Relaxed point defects in BeSiN2 (I-42d)

Each is one defect in a periodic cell, named by the atoms that it adds and removes. Nearby atoms may have rearranged, and its site needn't be the most stable one. Unless it was free, the lattice is the bulk crystal's, which may come from another functional.

One interstitial F atom (Be24FN48Si24, charge +1), loosely relaxed in r2SCAN:
97
Lattice="-6.0759 -6.0759 -4.0579 6.0759 -6.0759 -4.0579 4.0506 -4.0506 8.1158" pbc="T T T"
N 1.01 -11.167 -7.116
Be -0.02 -10.147 -6.102
N -3.039 -9.112 -5.077
N 0.984 -9.122 -5.076
N 1.059 -13.163 -5.013
Si 3.894 -8.134 -4.189
Be 1.997 -10.155 -4.067
Si -0.019 -8.12 -4.058
Be -2.032 -6.093 -4.055
N 4.711 -6.771 -3.336
N 3.071 -13.152 -3.053
N 0.977 -7.102 -3.052
N 3.011 -5.036 -3.078
N 0.975 -11.146 -3.05
N -1.001 -9.13 -3.039
N 3.063 -9.101 -3.042
N -3.066 -7.107 -3.031
N -0.993 -5.078 -3.037
F 5.754 -7.737 -2.936
Be 2.018 -12.149 -2.043
Si -0.009 -10.139 -2.025
Si 4.06 -10.132 -2.034
Be -2.027 -8.12 -2.014
Be 2.004 -8.111 -2.033
Si -4.055 -6.094 -2.032
Si -0.005 -6.091 -2.027
Si 3.927 -5.974 -1.969
Be -2.04 -4.074 -2.039
Be 1.986 -4.033 -2.026
Be 6.375 -8.38 -1.695
N 3.013 -15.119 -1.08
N -1.01 -11.137 -1.009
N 3.03 -11.114 -1.033
N 5.084 -9.187 -0.973
N 1.005 -9.146 -1.019
N -1.016 -7.074 -1.012
N 3.027 -7.078 -1.019
N -3.05 -5.091 -1.024
N 1.014 -5.104 -1.009
N 5.062 -5.112 -1.023
N -1.035 -3.008 -1.006
Si 2.007 -14.156 -0.033
Be 4.027 -12.165 -0.023
Si 6.073 -10.196 0.034
Si 2.017 -10.136 -0.006
Be -4.006 -8.121 0.044
Be -0.003 -8.115 0.001
Be 4.055 -8.121 0.015
Si -2.025 -6.072 -0.011
Si 2.012 -6.1 0.02
Si 6.072 -6.099 0.01
Be 0.016 -4.082 0.028
Be 4.049 -4.061 0.021
Si 2.04 -2.061 0.02
N 2.999 -13.181 1.002
N 1.034 -11.154 1.009
N 5.038 -11.178 1
N -1.027 -9.127 1.024
N 3.005 -9.124 1.009
N 7.055 -9.138 1.009
N 1.027 -7.106 1.023
N 5.086 -7.114 1.008
N -1.033 -5.067 1.013
N 3.06 -5.135 1.021
N 1.161 -3.169 1.051
Si 2.018 -12.165 2.024
Si 6.007 -12.195 1.991
Be 0.007 -10.146 2.031
Be 4.025 -10.14 2.024
Be 8.084 -10.127 1.991
Si -2.015 -8.08 1.999
Si 2.02 -8.12 2.034
Si 6.065 -8.121 2.023
Be 0.004 -6.093 2.037
Be 4.068 -6.119 2.037
Si 2.107 -4.149 2.065
N 3.026 -11.18 3.044
N 6.991 -11.164 2.964
N 1.009 -9.112 3.046
N 5.041 -9.1 3.033
N -1.014 -7.122 3.041
N 3.031 -7.132 3.05
N 7.068 -7.109 3.022
N 1.028 -5.082 3.069
N 3.059 -3.097 3.07
Be -2.031 -10.003 3.919
Be 6.017 -10.132 4.026
Si -0.007 -8.123 4.048
Si 4.038 -8.115 4.061
Be 2.024 -6.111 4.075
Be 6.068 -6.086 4.056
Si 4.071 -4.075 4.079
N 0.967 -7.116 5.073
N 5.023 -7.099 5.077
N 3.059 -5.077 5.083
Si 4.043 -6.085 6.093
N 5.054 -5.109 7.119

One interstitial F atom (Be24FN48Si24, atomic moments summing to 0.8 μB), loosely relaxed in r2SCAN:
97
Lattice="-6.0759 -6.0759 -4.0579 6.0759 -6.0759 -4.0579 4.0506 -4.0506 8.1158" pbc="T T T"
N 1.008 -11.171 -7.105
Be -0.024 -10.154 -6.1
N -3.035 -9.105 -5.074
N 0.981 -9.126 -5.075
N 1.077 -13.17 -4.994
Be 2.013 -10.141 -4.063
Si -0.017 -8.12 -4.062
Si 3.951 -8.074 -4.138
Be -2.036 -6.097 -4.049
N 4.551 -6.625 -3.416
N 3.078 -13.15 -3.053
N 0.97 -11.142 -3.056
N 0.976 -7.103 -3.053
N 2.936 -4.95 -3.053
N -1 -9.13 -3.039
N 3.073 -9.095 -3.041
N -3.073 -7.112 -3.027
N -0.992 -5.079 -3.034
F 5.872 -7.773 -2.927
Be 2.016 -12.148 -2.051
Si -0.01 -10.142 -2.026
Si 4.066 -10.124 -2.036
Be -2.03 -8.123 -2.015
Be 2.015 -8.109 -2.037
Si -4.061 -6.099 -2.022
Si -0.001 -6.091 -2.025
Si 3.905 -5.956 -2.013
Be -2.035 -4.061 -2.023
Be 1.969 -4.008 -2.024
Be 6.393 -8.397 -1.742
N 3.001 -15.102 -1.086
N -1.01 -11.138 -1.006
N 3.029 -11.115 -1.037
N 5.09 -9.197 -0.971
N 1.004 -9.147 -1.02
N -1.015 -7.077 -1.013
N 3.023 -7.072 -1.029
N -3.045 -5.089 -1.021
N 1.01 -5.108 -1.007
N 5.051 -5.112 -1.029
N -1.032 -3.005 -0.999
Be 3.981 -16.131 -0.076
Be 4.027 -12.168 -0.023
Si 6.078 -10.2 0.03
Si 2.017 -10.139 -0.01
Be -4.006 -8.121 0.045
Be -0.003 -8.116 0.002
Be 4.06 -8.117 -0.006
Si -2.021 -6.07 -0.011
Si 2.021 -6.1 0.016
Si 6.069 -6.103 -0.006
Be 0.029 -4.08 0.034
Be 4.053 -4.072 0.013
Si 2.028 -2.076 0.029
N 2.998 -13.179 1
N 1.034 -11.154 1.008
N 5.04 -11.184 0.998
N -1.025 -9.126 1.029
N 3.003 -9.125 1.003
N 7.054 -9.141 1.008
N 1.03 -7.108 1.022
N 5.087 -7.118 1
N 3.087 -5.165 1.027
N -1.031 -5.07 1.016
N 1.224 -3.247 1.031
Si 2.016 -12.167 2.025
Si 6.014 -12.2 1.996
Be 0.001 -10.153 2.041
Be 4.029 -10.142 2.018
Be 8.075 -10.129 2
Si -2.019 -8.082 2.008
Si 2.02 -8.123 2.033
Si 6.066 -8.12 2.015
Be 0.007 -6.094 2.039
Be 4.077 -6.135 2.034
Si 2.132 -4.177 2.071
N 3.027 -11.178 3.043
N 6.985 -11.173 2.954
N 1.009 -9.115 3.048
N 5.036 -9.095 3.023
N -1.009 -7.125 3.042
N 7.061 -7.099 3.011
N 3.03 -7.138 3.052
N 1.038 -5.097 3.076
N 3.067 -3.104 3.073
Be 6.021 -10.121 4.025
Si 8.063 -8.076 4.03
Si -0.014 -8.134 4.056
Si 4.039 -8.116 4.063
Be 2.023 -6.118 4.085
Be 6.063 -6.087 4.056
Si 4.073 -4.076 4.088
N 0.967 -7.127 5.074
N 5.005 -7.084 5.074
N 3.058 -5.074 5.088
Si 4.038 -6.08 6.105
N 5.061 -5.109 7.114

One interstitial F atom (Be46FN92Si46, charge -1), loosely relaxed in r2SCAN:
185
Lattice="4.0506 -8.1012 -8.1158 10.1265 6.0759 4.0579 6.0759 -10.1265 4.0579" pbc="T T T"
N 5.095 -7.078 -7.099
Si 6.08 -8.101 -6.093
Be 4.049 -6.078 -6.085
Be 8.1 -6.075 -6.088
N 9.117 -13.149 -5.066
N 5.071 -9.083 -5.067
N 9.111 -9.093 -5.069
N 7.088 -7.112 -5.072
N 5.066 -5.04 -5.073
N 9.1 -5.036 -5.086
N 7.114 -11.171 -5.047
Be 10.117 -18.202 -4.061
Be 10.128 -14.182 -4.056
Be 6.08 -10.134 -4.052
Be 10.114 -10.138 -4.053
Si 8.098 -8.104 -4.058
Si 12.131 -8.141 -4.055
Be 6.078 -6.078 -4.059
Si 4.053 -4.055 -4.058
Si 8.102 -4.051 -4.06
Si 8.112 -12.16 -4.041
Be 10.105 -6.068 -4.048
Si 12.157 -4.06 -4.049
N 5.05 -3.041 -3.054
N 13.112 -2.889 -3.08
N 9.088 -15.194 -3.045
N 11.162 -13.166 -3.041
N 9.093 -11.149 -3.029
N 13.134 -11.139 -3.041
N 7.113 -9.116 -3.041
N 11.129 -9.147 -3.045
N 13.109 -7.238 -3.006
N 5.041 -7.088 -3.046
N 9.077 -7.098 -3.04
N 3.066 -5.064 -3.042
N 7.112 -5.064 -3.045
N 11.054 -5.063 -3.043
F 13.291 -5.064 -3.044
N 15.411 -5.065 -3.042
N 9.075 -3.029 -3.046
Si 8.102 -14.187 -2.023
Si 12.153 -14.178 -2.029
Be 10.128 -12.156 -2.022
Be 14.176 -12.151 -2.032
Si 8.102 -10.127 -2.028
Si 12.143 -10.127 -2.026
Si 16.202 -10.129 -2.03
Be 6.075 -8.099 -2.032
Be 10.123 -8.103 -2.025
Be 14.165 -8.128 -2.026
Si 4.052 -6.079 -2.03
Si 8.102 -6.076 -2.03
Si 12.157 -6.066 -2.038
Si 16.252 -6.092 -2.015
Be 6.079 -4.054 -2.032
Be 10.105 -4.059 -2.039
Be 14.174 -4.045 -2.023
Si 4.065 -2.026 -2.044
Si 8.096 -2.026 -2.026
Si 12.134 -1.987 -2.029
N 9.118 -13.195 -1.015
N 13.163 -13.188 -1.017
N 17.205 -13.181 -1.019
N 7.094 -11.113 -1.011
N 11.138 -11.121 -1.009
N 15.184 -11.114 -1.017
N 13.156 -9.155 -0.998
N 9.11 -9.141 -1.009
N 17.213 -9.138 -1.016
N 7.088 -7.066 -1.016
N 11.128 -7.071 -1.01
N 15.194 -7.059 -1.007
N 5.068 -5.091 -1.019
N 9.097 -5.088 -1.002
N 3.065 -3.013 -1.038
N 7.083 -3.016 -1.013
N 11.134 -3.003 -1.017
N 1.019 -1.045 -1.021
N 5.065 -1.037 -1.017
N 9.107 -1.039 -1.011
N 13.159 -1.019 -1
N 13.116 -5.1 -0.866
Be 8.107 -12.155 -0.003
Be 12.155 -12.153 -0.003
Be 16.199 -12.15 -0.002
Si 6.078 -10.114 -0.008
Si 10.127 -10.126 0
Si 14.174 -10.132 0.006
Si 18.22 -10.129 -0.001
Be 8.101 -8.1 0
Be 12.147 -8.1 0.003
Be 16.197 -8.103 0.002
Si 6.076 -6.078 -0.004
Si 10.125 -6.077 -0.002
Si 14.174 -6.082 0.029
Be 4.053 -4.057 -0.005
Be 8.096 -4.053 0.002
Be 12.144 -4.054 0.034
Si 2.076 -2.013 -0.013
Si 6.072 -2.028 0.001
Si 10.123 -2.029 0.001
Si 14.173 -2.023 -0.003
Be 4.059 0.01 0
Be 8.097 -0.008 0.003
Be 12.15 0.002 0.008
N 9.142 -11.14 1.012
N 13.184 -11.142 1.019
N 17.207 -11.109 1.019
N 7.069 -9.111 1.012
N 11.11 -9.117 1.019
N 15.158 -9.114 1.02
N 5.093 -7.09 1.01
N 9.131 -7.088 1.015
N 13.188 -7.108 1.036
N 17.243 -7.097 1.023
N 3.042 -5.094 1.019
N 7.059 -5.066 1.016
N 11.093 -5.067 1.032
N 15.178 -5.069 1.033
N 5.083 -3.041 1.015
N 9.129 -3.041 1.014
N 13.19 -3.025 1.026
N 3.043 -0.986 1.009
N 7.056 -1.016 1.017
N 11.111 -1.014 1.016
N 5.087 1.016 1.014
N 9.137 0.997 1.004
Be 8.1 -10.129 2.03
Be 12.151 -10.127 2.031
Be 16.19 -10.121 2.029
Si 6.078 -8.099 2.024
Si 10.121 -8.099 2.025
Si 14.172 -8.111 2.043
Be 4.058 -6.089 2.027
Be 8.098 -6.077 2.029
Be 12.147 -6.078 2.029
Be 16.207 -6.077 2.038
Si 6.069 -4.055 2.03
Si 10.116 -4.048 2.033
Si 14.179 -4.048 2.026
Be 4.051 -2.023 2.036
Be 8.095 -2.032 2.024
Be 12.15 -2.022 2.029
Si 6.072 0.002 2.033
Si 10.119 -0.005 2.034
Be 8.094 2.029 1.995
Be 12.156 2.03 2.026
N 9.065 3.076 2.896
N 9.115 -9.088 3.042
N 17.212 -9.093 3.047
N 7.089 -7.113 3.043
N 11.129 -7.114 3.041
N 15.192 -7.119 3.049
N 9.104 -5.037 3.047
N 13.163 -5.035 3.04
N 7.08 -3.068 3.043
N 11.134 -3.06 3.043
N 15.191 -3.055 3.036
N 9.103 -1.008 3.03
N 13.165 -0.989 3.042
N 7.084 0.977 3.047
N 11.145 0.981 3.038
N 13.159 -9.098 3.052
Si 8.103 -8.101 4.057
Si 12.143 -8.099 4.054
Si 16.204 -8.105 4.065
Be 10.123 -6.072 4.057
Be 14.175 -6.072 4.056
Si 8.096 -4.049 4.06
Si 12.148 -4.049 4.054
Be 10.121 -2.025 4.056
Be 14.178 -2.024 4.054
Si 12.153 -0.002 4.063
Be 10.121 2.018 4.053
N 9.089 -7.086 5.07
N 13.121 -7.082 5.054
N 17.204 -7.086 5.057
N 11.158 -5.059 5.067
N 15.218 -5.042 5.051
N 13.138 -3.036 5.066
N 11.168 -1.024 5.07
Si 12.15 -6.071 6.087
Si 16.2 -6.07 6.059
Be 14.174 -4.052 6.083
N 15.185 -2.998 7.086
